Relaxed structures from a DFT study of interstitial H near the interface of Al2O3 on Al0.25Ga0.75N(0001)

They can include metastable forms and reference structures, such as a clean host or a free molecule. Learned potentials proposed many of the starting structures, and made any amorphous part.

A periodic cell (Al71Ga56H5N75O79, charge -1), relaxed in HSE06:
286
Lattice="11.4785 0 0 -0.4415 11.47 0 -0.3357 -0.4538 23.5157" pbc="T T T"
N 5.559 3.174 0.04
N 8.692 2.382 0.134
N 2.521 3.996 0.1
N 10.942 4.788 0.1
N 7.842 5.486 0.078
N 0.796 10.097 0.071
N 0.347 1.68 0.175
N 4.705 6.279 0.222
N 6.92 8.583 0.198
N 6.53 0.15 0.323
N 1.736 7.102 0.255
N 10.04 7.834 0.338
N 3.948 9.322 0.258
N 9.115 10.916 0.341
Al 5.168 1.448 0.731
Ga 2.184 2.164 0.698
Ga 10.451 2.994 0.728
Ga 7.333 3.71 0.698
Ga 4.292 4.45 0.797
Ga 1.218 5.271 0.779
Ga 9.578 5.982 0.838
Ga 6.536 6.751 0.799
Ga 2.565 10.62 0.766
Ga 10.957 11.358 0.839
Al 8.275 0.709 0.89
Al 3.482 7.569 0.858
Ga 0.355 8.356 0.865
Ga 8.669 9.086 0.917
Al 5.663 9.826 0.874
N 2.205 2.106 2.625
N 10.418 2.945 2.642
N 5.18 1.377 2.675
N 7.359 3.721 2.693
N 1.244 5.385 2.693
N 3.404 7.562 2.742
N 2.556 10.647 2.725
N 8.228 0.661 2.766
N 4.262 4.471 2.75
N 9.626 5.984 2.787
N 6.516 6.784 2.751
N 0.385 8.331 2.803
N 8.726 9.082 2.831
N 5.659 9.878 2.759
N 10.951 11.409 2.775
Al 6.5 0.17 3.345
Al 3.448 0.913 3.322
Ga 8.701 2.465 3.342
Ga 5.6 3.192 3.326
Ga 0.384 1.814 3.385
Ga 2.423 3.938 3.378
Ga 11.02 4.664 3.404
Ga 7.84 5.488 3.364
Ga 4.734 6.256 3.358
Al 1.678 7.063 3.366
Ga 10.071 7.782 3.389
Ga 6.953 8.565 3.412
Ga 3.868 9.355 3.356
Ga 0.796 10.141 3.404
Ga 9.176 10.894 3.399
H 0.804 3.453 4.005
N 6.516 0.17 5.251
N 3.399 0.89 5.253
N 8.781 2.467 5.314
N 5.65 3.204 5.292
N 7.801 5.538 5.324
N 4.795 6.313 5.322
N 1.662 7.024 5.276
N 10.029 7.835 5.346
N 3.837 9.379 5.311
N 0.294 1.665 5.378
N 2.589 3.982 5.362
N 10.894 4.723 5.396
N 6.984 8.554 5.367
N 0.824 10.111 5.356
N 9.162 10.825 5.358
Ga 8.286 0.674 5.924
Ga 5.167 1.423 5.899
Ga 2.083 2.192 5.945
Ga 7.419 3.723 5.917
Ga 4.339 4.504 5.911
Ga 1.218 5.233 5.95
Ga 9.591 6.028 5.935
Al 6.525 6.799 5.913
Ga 3.423 7.57 5.916
Ga 0.346 8.313 5.935
Al 8.73 9.078 5.934
Ga 5.628 9.86 5.917
Al 2.546 10.627 5.924
Ga 11.381 -0.109 5.982
Al 10.508 2.948 5.953
N 6.531 6.801 7.808
N 8.749 9.092 7.838
N 2.566 10.599 7.832
N -0.061 -0.073 7.948
N 8.283 0.698 7.892
N 5.159 1.438 7.859
N 2.059 2.217 7.94
N 10.495 2.896 7.876
N 7.439 3.692 7.88
N 4.284 4.492 7.86
N 1.25 5.219 7.944
N 9.608 6.012 7.886
N 3.431 7.614 7.877
N 0.347 8.304 7.894
N 5.584 9.868 7.87
Ga 5.631 3.226 8.445
Ga 4.758 6.294 8.422
Ga 6.96 8.61 8.441
Ga 6.5 0.185 8.5
Ga 3.394 0.914 8.51
Al 0.329 1.677 8.54
Al 8.749 2.441 8.464
Al 2.576 3.962 8.476
Ga 10.904 4.713 8.5
Ga 7.837 5.516 8.473
Ga 1.678 7.042 8.508
Ga 10.056 7.789 8.51
Al 3.855 9.37 8.469
Ga 0.81 10.081 8.541
Ga 9.19 10.877 8.507
N 4.769 6.273 10.346
N 8.774 2.462 10.352
N 5.605 3.26 10.387
N 2.653 3.972 10.397
N 7.807 5.529 10.427
N 6.938 8.691 10.38
N 3.854 9.406 10.371
N 6.46 0.197 10.468
N 3.368 0.881 10.487
N 0.303 1.672 10.502
N 10.873 4.691 10.482
N 1.694 7.02 10.49
N 10.062 7.755 10.463
N 0.853 10.033 10.512
N 9.211 10.876 10.46
Ga 7.404 3.708 10.921
Ga 1.233 5.189 10.887
Ga 5.123 1.504 11.028
Al 10.457 2.924 11.04
Al 4.383 4.553 10.986
Ga 6.503 6.86 10.963
Ga 3.494 7.59 10.973
Ga 8.746 9.099 11.005
Al 5.593 9.9 10.988
Ga 8.279 0.681 11.06
Ga 2.085 2.221 11.061
Ga 0.341 8.246 11.148
Al 2.554 10.592 11.113
Ga -0.059 -0.192 11.182
Ga 9.538 6.002 11.17
H 8.308 0.714 12.6
O 1.153 4.976 12.722
O 6.605 7.34 12.73
O 5.334 9.899 12.732
O 7.335 3.359 12.757
O 4.734 4.749 12.758
O 3.882 7.474 12.778
O 9.073 8.951 12.829
O 4.741 2.008 12.853
O 10.406 2.964 12.872
O 2.593 10.777 12.913
O 1.88 2.414 12.992
O 9.005 6.104 13.011
O -0.24 10.716 12.994
O 0.237 7.863 13.055
Al 5.691 3.37 13.631
Al 8.164 7.637 13.56
Al 8.758 2.838 13.749
Al 0.515 3.544 13.663
Al 5.328 8.285 13.696
Al 3.997 6.032 13.798
Al 0.835 6.357 13.785
Al 4.167 10.724 13.838
Al 10.58 9.183 13.946
Al 3.328 2.147 13.986
Al 1.141 11.141 14.19
O 8.694 1.269 14.626
O -0.368 5.348 14.6
O 2.412 6.157 14.647
O 5.549 0.388 14.822
Al 9.331 5.695 14.798
O 6.972 8.552 14.756
O 4.155 3.509 14.853
O 5.108 6.77 14.916
O 4.251 9.296 14.87
O 3.106 0.674 14.998
O 9.594 7.592 14.993
O 0.445 0.789 15.065
O 6.695 2.897 15.089
O 9.024 3.944 15.051
O 0.75 9.639 15.127
O 9.485 10.184 15.118
Al 10.173 0.436 15.259
Al 7.05 1.072 15.438
O 0.842 3.341 15.398
O 7.522 5.839 15.536
Al 8.017 9.528 15.841
Al 6.514 7.229 16.009
Al 7.503 4.126 16.185
Al -0.119 4.73 16.327
Al 4.518 0.74 16.361
Al 2.359 6.334 16.418
O 7.279 10.996 16.405
Al 0.553 1.918 16.559
Al 4.356 3.842 16.596
Al 4.032 9.015 16.56
O 2.516 8.086 16.724
O 10.312 1.276 16.777
O 9.747 5.679 16.817
Al 0.99 9.094 16.774
O 0.744 6.129 16.865
Al 9.646 7.459 16.914
O 6.159 1.317 17.038
O 7.988 8.16 16.979
O 3.823 2.249 17.147
O 5.934 4.4 17.235
O 5.314 7.935 17.223
O 3.272 5.1 17.284
O 10.806 8.765 17.301
O 3.957 10.645 17.299
O -0.204 3.4 17.55
O 8.494 3.691 17.667
Al 7.171 0.266 17.93
O 1.503 1.309 17.994
Al 9.615 2.374 17.953
O 1.562 9.791 18.359
O 8.492 1.091 18.644
Al 9.077 5.234 18.561
Al 3.281 2.231 18.835
O 9.722 7.105 18.856
Al 5.065 7.575 18.948
Al 10.278 9.198 18.979
Al 1.52 -0.097 19.099
Al 5.888 4.542 19.06
O 5.904 10.69 19.088
O 2.104 3.583 19.208
Al 2.928 5.211 19.248
O 8.679 10.005 19.21
Al 4.084 10.553 19.217
O -0.637 10.912 19.183
Al 0.275 3.358 19.335
O 4.648 5.913 19.29
O 3.734 8.717 19.252
O 1.681 6.552 19.357
O 3.399 0.511 19.463
O 10.555 2.052 19.479
O 4.781 3.196 19.532
O 10.639 4.835 19.484
Al 1.937 8.356 19.531
Al 9.843 0.381 19.568
O 7.526 5.115 19.575
Al -0.192 6.563 19.695
Al 7.109 9.594 19.739
O 6.484 8.008 19.817
O 0.114 8.415 19.954
O 1.583 -0.359 21.009
O 6.69 1.991 21.204
O 0.539 3.53 21.205
O 3.047 5.03 21.168
O 3.981 10.508 21.176
O 9.272 0.512 21.286
O 2.042 8.582 21.346
O 3.391 2.191 21.405
Al 5.211 2.85 21.439
O 5.785 4.675 21.425
O 10.794 6.275 21.449
Al 3.183 0.359 21.545
O 8.918 3.751 21.467
Al 7.582 5.036 21.533
O 7.236 9.661 21.505
O 8.008 6.834 21.612
O 4.813 7.543 21.603
O 10.017 9.185 21.626
Al 0.469 9.516 21.644
Al 2.231 3.549 21.746
Al 10.577 4.452 21.718
Al 8.302 2.024 21.768
Al 6.616 7.981 21.773
Al 4.459 5.799 21.877
Al 3.663 8.911 21.913
Al 9.619 7.447 22.032
Al 8.745 10.385 22.042
H -0.001 1.185 22.673
H 6.224 -0.327 22.816
H 1.381 6.707 22.754
N 3.165 0.413 23.504

A periodic cell (Al142Ga112H9N150O158, charge +1), relaxed in HSE06:
571
Lattice="11.037 11.47 0 -11.92 11.47 0 -0.3357 -0.4538 23.5157" pbc="T T T"
N 0.813 10.07 0.04
N -8.432 12.357 0.018
N -6.35 14.649 0.047
N 5.135 14.651 0.046
N 2.527 3.999 0.12
N -0.53 4.797 0.12
N -3.637 5.497 0.074
N -3.217 13.867 0.13
N 2.098 15.493 0.079
N -0.974 16.288 0.078
N -4.08 16.966 0.072
N 0.36 21.564 0.067
N 0.355 1.685 0.205
N 4.71 6.29 0.207
N -4.563 8.595 0.186
N 6.921 8.594 0.187
N 3.949 9.328 0.25
N 8.283 13.871 0.158
N 4.269 17.768 0.204
N 1.737 7.077 0.283
N -1.44 7.846 0.328
N -7.535 9.332 0.253
N -2.38 10.915 0.304
N 9.116 10.924 0.329
N -5.389 11.634 0.32
N 6.102 11.63 0.318
N -0.078 13.153 0.261
N 1.292 18.557 0.279
N -1.881 19.321 0.326
Ga 1.83 13.673 0.619
Ga 2.573 10.618 0.745
Ga -0.541 11.257 0.729
Al -6.753 12.93 0.728
Al 4.752 12.926 0.72
Ga -9.739 13.65 0.725
Ga -1.505 14.539 0.671
Ga -4.59 15.195 0.683
Ga 6.91 15.191 0.689
Ga -1.002 3.007 0.755
Ga 1.22 5.25 0.807
Ga -1.91 5.999 0.81
Ga -4.941 6.766 0.78
Al 3.488 7.572 0.847
Ga -8.915 10.627 0.76
Ga -7.606 15.935 0.767
Ga 3.888 15.947 0.758
Ga 0.777 16.732 0.779
Ga -2.356 17.486 0.8
Ga -5.386 18.237 0.78
Al 3.043 19.049 0.846
Ga -0.964 22.812 0.81
Ga 0.357 8.335 0.851
Ga -2.823 9.084 0.896
Ga 8.665 9.099 0.898
Al -5.82 9.837 0.861
Al 5.667 9.834 0.86
Al -3.645 12.188 0.871
Al 7.846 12.19 0.884
Ga -0.088 19.829 0.852
N 1.765 13.659 2.627
N -0.967 2.972 2.709
N 4.312 4.492 2.728
N -4.958 6.803 2.736
N 6.519 6.799 2.737
N 3.394 7.564 2.735
N -5.821 9.893 2.748
N 5.654 9.892 2.747
N -8.931 10.67 2.722
N 2.543 10.675 2.711
N -0.532 11.361 2.706
N -6.751 12.865 2.675
N 4.729 12.863 2.668
Ga -0.042 13.183 2.696
N -9.77 13.641 2.702
N -1.42 14.461 2.659
N -4.52 15.194 2.688
N 6.953 15.198 2.689
N 3.872 15.965 2.721
N 0.792 16.769 2.743
N 2.952 19.031 2.733
N 1.235 5.305 2.76
N -1.87 6.018 2.766
N 0.39 8.316 2.795
N -2.753 9.101 2.815
N 8.72 9.091 2.816
N 10.945 11.372 2.753
N -3.675 12.156 2.755
N 7.798 12.154 2.762
N -2.309 17.48 2.76
N -0.053 19.777 2.793
Ga 2.545 3.976 3.345
Ga -7.616 9.369 3.347
Ga 3.866 9.366 3.345
Al -5.423 11.654 3.338
Al 6.062 11.652 3.337
Al -8.482 12.402 3.337
Al 3.012 12.395 3.327
Ga -6.288 14.665 3.319
Ga 5.196 14.666 3.316
Ga 2.111 15.467 3.337
Ga 4.31 17.76 3.35
Ga 0.362 1.699 3.355
Ga -0.533 4.748 3.382
Ga -3.65 5.505 3.358
Ga 4.748 6.284 3.352
Al 1.679 7.045 3.375
Ga -1.414 7.807 3.385
Ga -4.53 8.582 3.405
Ga 6.949 8.579 3.405
Ga 0.815 10.116 3.401
Ga -2.325 10.894 3.396
Ga 9.161 10.89 3.393
Ga -3.197 13.943 3.357
Ga 8.29 13.947 3.354
Ga -0.969 16.229 3.384
Ga -4.093 16.975 3.356
Al 1.236 18.517 3.37
Ga -1.856 19.279 3.38
Ga 0.364 21.588 3.398
H -0.36 13.084 4.582
N 6.073 11.649 5.238
N -5.395 11.65 5.24
N 2.948 12.371 5.245
N 0.309 1.722 5.313
N -2.701 2.476 5.313
N 2.54 3.976 5.297
N -0.555 4.707 5.341
N -3.672 5.544 5.311
N -6.69 6.312 5.307
N 4.79 6.316 5.31
N 1.662 7.036 5.274
N -1.447 7.84 5.336
N -7.642 9.386 5.298
N 3.83 9.392 5.296
N -10.656 10.125 5.343
N 0.814 10.13 5.347
N -2.305 10.839 5.349
N 9.169 10.839 5.345
N -8.517 12.367 5.254
N -3.136 13.949 5.316
N -6.28 14.684 5.278
N 5.195 14.683 5.275
N 2.09 15.438 5.287
N -1.001 16.17 5.344
N -4.112 17.014 5.311
N 1.218 18.498 5.27
N -1.889 19.309 5.332
N -4.495 8.562 5.355
N 6.983 8.563 5.355
N -0.17 13.178 5.567
Ga 2.093 2.192 5.945
Al -0.978 2.958 5.946
Ga -4.068 3.733 5.916
Ga 4.314 4.507 5.89
Ga -1.879 6.024 5.923
Al -4.953 6.804 5.909
Al 6.525 6.808 5.909
Ga -8.054 7.582 5.914
Ga 3.426 7.583 5.916
Ga 0.346 8.316 5.941
Al -2.754 9.079 5.935
Al 8.73 9.088 5.93
Ga -5.851 9.869 5.913
Ga 5.627 9.869 5.913
Al -8.931 10.632 5.923
Al 2.546 10.632 5.93
Ga -3.639 12.151 5.938
Ga 7.841 12.151 5.924
Ga -6.748 12.899 5.9
Ga 4.734 12.899 5.899
Ga -4.519 15.208 5.921
Ga 3.876 15.977 5.889
Ga -2.324 17.506 5.925
Ga -0.097 19.798 5.936
Ga -0.092 -0.081 5.962
Ga 1.219 5.251 5.95
Ga 1.69 13.671 5.977
Al -1.475 14.479 6.036
Ga 0.776 16.724 5.957
Ga -0.554 11.309 6.058
N 4.267 4.497 7.831
N -4.95 6.806 7.796
N 6.531 6.808 7.797
N -2.729 9.102 7.831
N 8.75 9.101 7.825
N -8.914 10.608 7.823
N 2.559 10.609 7.829
N 4.71 12.915 7.849
N 3.82 15.964 7.829
N -0.06 -0.05 7.919
N 2.056 2.228 7.922
N -0.983 2.906 7.857
N -4.047 3.7 7.868
N 1.249 5.226 7.925
N -1.864 6.013 7.864
N -8.049 7.622 7.865
N 3.429 7.624 7.868
N 0.347 8.315 7.889
N -5.895 9.877 7.86
N 5.581 9.878 7.859
N -3.636 12.178 7.894
N 7.838 12.177 7.882
N -6.762 12.917 7.851
N 1.612 13.697 7.937
N -1.438 14.389 7.914
N -4.485 15.17 7.873
N 0.805 16.694 7.929
N -2.304 17.484 7.865
N -0.095 19.785 7.884
N -0.507 11.402 7.98
Ga -6.724 6.298 8.414
Ga 4.756 6.299 8.414
Ga -4.523 8.616 8.44
Ga 6.959 8.62 8.437
Ga -6.299 14.707 8.441
Ga 5.181 14.705 8.439
Al 0.328 1.69 8.542
Al -2.733 2.45 8.458
Al 2.57 3.97 8.479
Ga -0.574 4.718 8.505
Ga -3.641 5.523 8.468
Ga 1.678 7.05 8.51
Ga -1.424 7.792 8.51
Al -7.625 9.379 8.467
Al 3.855 9.379 8.47
Ga -10.671 10.096 8.534
Ga -2.302 10.88 8.536
Ga 9.192 10.888 8.499
Ga -5.426 11.662 8.505
Ga 6.056 11.663 8.501
Ga -8.527 12.392 8.508
Ga 2.954 12.389 8.524
Al -3.188 13.92 8.492
Al 2.128 15.443 8.492
Ga -1.017 16.206 8.534
Ga -4.083 16.996 8.471
Ga 1.236 18.526 8.509
Ga -1.865 19.269 8.506
Ga 0.815 10.081 8.568
Al -0.118 13.159 8.573
N -2.704 2.472 10.341
N -6.711 6.278 10.333
N 4.768 6.279 10.333
N 2.65 3.981 10.389
N -3.67 5.537 10.416
N -4.542 8.698 10.373
N 6.938 8.701 10.37
N -7.627 9.413 10.363
N 3.852 9.415 10.366
N 9.214 10.885 10.446
N -3.151 13.939 10.367
N -6.318 14.742 10.376
N 5.159 14.741 10.374
N 2.209 15.451 10.398
N -4.109 17.009 10.418
N 0.302 1.683 10.493
N -0.605 4.7 10.475
N 1.693 7.028 10.482
N -1.419 7.761 10.456
N -10.629 10.044 10.499
N 0.852 10.04 10.523
N -2.273 10.885 10.474
N -5.464 11.676 10.464
N 6.017 11.678 10.461
N -8.554 12.362 10.477
N 2.924 12.361 10.488
N -0.14 13.153 10.513
N -1.045 16.175 10.494
N 1.252 18.499 10.48
N -1.859 19.232 10.452
Ga -4.075 3.716 10.916
Ga 1.232 5.199 10.892
Ga -4.522 15.192 10.927
Ga 0.795 16.674 10.902
Al -1.023 2.933 11.041
Al 4.381 4.563 10.986
Ga -4.977 6.866 10.96
Ga 6.503 6.869 10.959
Ga -7.983 7.598 10.971
Ga 3.495 7.598 10.972
Ga -2.736 9.104 11.011
Ga 8.746 9.11 11.001
Al -5.889 9.907 10.987
Al 5.594 9.909 10.986
Ga -6.8 12.985 11.028
Ga 4.682 12.985 11.031
Al 3.942 16.032 10.99
Ga 2.083 2.23 11.064
Al -8.927 10.602 11.108
Al 2.556 10.6 11.122
Ga -3.652 12.158 11.079
Ga 7.839 12.16 11.055
Ga 1.643 13.702 11.08
Al -1.467 14.406 11.056
Ga -0.102 19.727 11.145
Ga -1.942 6.01 11.172
Ga 0.339 8.25 11.155
Ga -11.98 11.287 11.181
Ga -0.503 11.285 11.199
Ga -2.385 17.487 11.179
H -3.636 12.182 12.618
H 7.873 12.185 12.595
O 1.153 4.989 12.722
O -4.873 7.351 12.723
O 6.609 7.35 12.722
O -6.147 9.907 12.726
O 5.336 9.906 12.726
O 6.894 14.838 12.749
O 0.722 16.461 12.728
O -7.598 7.479 12.772
O 3.883 7.48 12.772
O -2.403 8.958 12.829
O -7.18 13.492 12.845
O 4.297 13.494 12.847
O -4.585 14.844 12.757
O -7.184 16.231 12.751
O 4.297 16.231 12.754
O -2.843 20.428 12.821
O -1.074 2.978 12.867
O -8.887 10.787 12.903
O 2.597 10.79 12.916
O -1.515 14.449 12.879
O 1.878 2.427 12.987
O -2.474 6.113 13.007
O -0.238 10.73 13.002
O 1.436 13.899 12.998
O -2.914 17.582 13.01
O -0.203 19.344 13.046
O -0.68 22.198 12.987
O 0.238 7.873 13.053
Al -3.317 7.647 13.56
Al -6.229 14.853 13.63
Al 5.252 14.854 13.628
Al -3.754 19.118 13.558
Al -2.721 2.851 13.75
Al 0.513 3.558 13.665
Al -6.152 8.295 13.693
Al 5.331 8.292 13.692
Al 0.069 15.037 13.676
Al 3.998 6.04 13.796
Al 0.839 6.369 13.789
Al -7.314 10.736 13.832
Al 4.174 10.731 13.834
Al -3.166 14.321 13.757
Al 3.555 17.511 13.798
Al 0.398 17.844 13.789
Al -1.338 20.665 13.944
Al -0.897 9.193 13.953
Al -8.592 13.629 13.981
Al 2.887 13.629 13.988
Al -10.336 11.152 14.186
Al 1.146 11.152 14.199
O -0.366 5.36 14.602
O 2.415 6.167 14.648
O -3.219 12.749 14.629
O 8.257 12.75 14.621
O -0.803 16.824 14.598
O 1.973 17.642 14.652
Al -2.145 5.707 14.794
O -4.506 8.562 14.754
O 6.976 8.56 14.752
O -6.367 11.868 14.814
O 5.11 11.87 14.814
O -7.763 14.994 14.844
O 3.714 14.995 14.849
Al -2.585 17.175 14.797
O -6.369 6.78 14.912
O 5.113 6.778 14.91
O -7.232 9.306 14.863
O 4.255 9.303 14.866
O -1.882 7.601 14.991
O -8.81 12.151 14.987
O 2.665 12.158 15.002
O -2.321 19.069 14.99
O 0.449 0.798 15.067
O -2.45 3.957 15.051
O 0.753 9.644 15.126
O -1.992 10.195 15.121
O 9.488 10.194 15.114
O 0.009 12.265 15.081
O -5.218 14.379 15.084
O 6.258 14.38 15.082
O -2.89 15.425 15.057
O 0.31 21.117 15.121
Al -1.744 11.916 15.267
Al 9.733 11.917 15.259
O 0.843 3.353 15.399
Al -4.867 12.552 15.434
Al 6.612 12.553 15.431
O 0.401 14.821 15.408
O -3.951 5.854 15.534
O -4.391 17.32 15.535
Al -3.465 9.543 15.838
Al 8.019 9.54 15.837
Al -4.964 7.24 16.005
Al 6.519 7.238 16.004
Al -3.972 4.139 16.18
Al -4.413 15.607 16.183
Al -0.117 4.743 16.329
Al -7.398 12.22 16.349
Al -0.559 16.21 16.331
Al 2.363 6.343 16.419
O -4.2 11.01 16.407
O 7.283 11.009 16.401
Al 4.082 12.221 16.353
Al 1.917 17.817 16.421
Al 0.553 1.933 16.555
Al -7.447 9.028 16.551
Al 4.037 9.023 16.554
Al 0.114 13.4 16.564
Al -7.562 15.325 16.586
Al 3.914 15.325 16.59
O -8.962 8.099 16.731
O 2.521 8.095 16.732
O -1.162 1.287 16.78
O -1.729 5.694 16.828
Al 0.994 9.101 16.772
O -1.603 12.757 16.788
O -2.168 17.155 16.82
Al 0.55 20.578 16.769
O 0.747 6.139 16.87
Al -1.832 7.474 16.905
O 0.303 17.608 16.873
Al -2.272 18.937 16.91
O -3.488 8.178 16.983
O -5.764 12.803 17.032
O 5.718 12.8 17.032
O -3.927 19.644 16.98
O -8.1 13.73 17.128
O 3.382 13.731 17.142
O -6.167 7.948 17.219
O 5.318 7.941 17.219
O -5.985 15.882 17.229
O 5.492 15.885 17.229
O 3.275 5.108 17.29
O -0.666 8.772 17.303
O -7.526 10.659 17.295
O 3.959 10.656 17.295
O 2.826 16.578 17.293
O -1.111 20.242 17.302
O -0.204 3.415 17.553
O -0.642 14.887 17.564
O -2.987 3.705 17.668
O -3.426 15.174 17.673
Al -4.756 11.754 17.927
Al 6.732 11.751 17.923
Al -1.865 2.387 17.95
O -10.403 12.806 18.001
O 1.068 12.807 18.019
Al -2.31 13.854 17.956
O -9.915 9.807 18.359
O 1.571 9.802 18.359
Al -2.398 5.244 18.558
O 8.05 12.574 18.646
Al -2.841 16.714 18.562
O -3.434 12.57 18.651
Al -8.672 13.701 18.799
Al 2.834 13.704 18.821
O -1.748 7.128 18.872
Al -6.416 7.585 18.939
Al 5.074 7.579 18.94
O -2.195 18.563 18.858
Al -1.203 9.195 18.977
Al -6.035 16.014 19.046
Al 5.451 16.018 19.046
Al -1.63 20.7 18.968
O -5.58 10.7 19.081
O 5.911 10.7 19.081
Al -10.394 11.389 19.101
Al 1.077 11.378 19.099
O 2.1 3.593 19.218
Al 2.929 5.216 19.243
O -2.796 10.014 19.234
O 8.691 10.019 19.222
Al -7.399 10.57 19.209
Al 4.094 10.56 19.201
O -0.634 10.914 19.183
O 1.673 15.061 19.244
Al 2.485 16.7 19.235
O -1.072 22.408 19.179
Al 0.273 3.369 19.337
O 4.65 5.919 19.304
O -7.741 8.732 19.264
O 3.747 8.725 19.255
Al -0.16 14.816 19.336
O 4.209 17.391 19.297
O 1.684 6.56 19.357
O 1.238 18.037 19.353
O -0.928 2.07 19.483
O -0.839 4.847 19.5
Al 1.953 8.361 19.516
O -8.526 11.996 19.47
O 2.966 11.989 19.474
O -1.37 13.526 19.484
O -7.147 14.669 19.526
O 4.354 14.664 19.534
O -1.284 16.298 19.531
Al 1.497 19.841 19.523
O -3.951 5.119 19.578
Al -2.076 11.854 19.559
Al 9.404 11.87 19.567
O -4.398 16.588 19.577
Al -0.182 6.572 19.695
Al -4.38 9.595 19.715
Al 7.114 9.602 19.725
Al -0.627 18.05 19.687
O -4.991 8.005 19.806
O 6.493 8.014 19.811
O -0.33 19.904 19.95
O 0.125 8.431 19.961
O -10.34 11.124 21.02
O 1.147 11.118 21.014
O 0.54 3.53 21.221
O 3.041 5.037 21.176
O -7.502 10.53 21.189
O 3.996 10.517 21.178
O -5.233 13.457 21.21
O 6.27 13.471 21.233
O 0.096 14.979 21.219
O 2.6 16.529 21.163
O -9.439 8.587 21.344
O 2.057 8.581 21.337
O -2.639 11.995 21.288
O 8.845 12 21.293
O -8.522 13.671 21.432
O 2.965 13.671 21.421
Al -6.714 14.324 21.402
Al 4.785 14.329 21.415
O -6.135 16.142 21.428
O 5.345 16.151 21.43
O -2.55 3.768 21.483
Al -3.895 5.044 21.514
O -0.667 6.288 21.461
O -4.27 9.673 21.488
O 7.236 9.671 21.497
Al -8.742 11.845 21.548
Al 2.759 11.834 21.508
O -3.004 15.229 21.472
Al -4.343 16.514 21.51
O -1.105 17.772 21.452
O -3.47 6.842 21.611
O -6.664 7.561 21.599
O 4.824 7.551 21.602
O -1.465 9.192 21.622
Al 0.48 9.5 21.599
O -3.905 18.308 21.61
O -1.897 20.671 21.629
Al 0.029 20.991 21.63
Al 2.233 3.555 21.749
Al -0.892 4.465 21.716
Al -3.616 13.502 21.743
Al 1.8 15.037 21.7
Al -1.341 15.947 21.653
Al -4.866 7.989 21.752
Al 6.623 7.989 21.755
Al 7.887 13.509 21.777
Al 4.023 17.288 21.85
Al 4.463 5.808 21.853
Al -7.818 8.924 21.899
Al 3.676 8.915 21.895
Al -1.859 7.454 22.015
Al -2.755 10.383 21.994
Al 8.745 10.396 22.024
Al -2.296 18.935 22.013
H 0.013 1.209 22.702
H 1.37 6.645 22.78
H -5.702 11.16 22.811
H 5.798 11.154 22.81
H -0.435 12.681 22.754
H 0.927 18.136 22.775
N 2.74 11.887 23.5
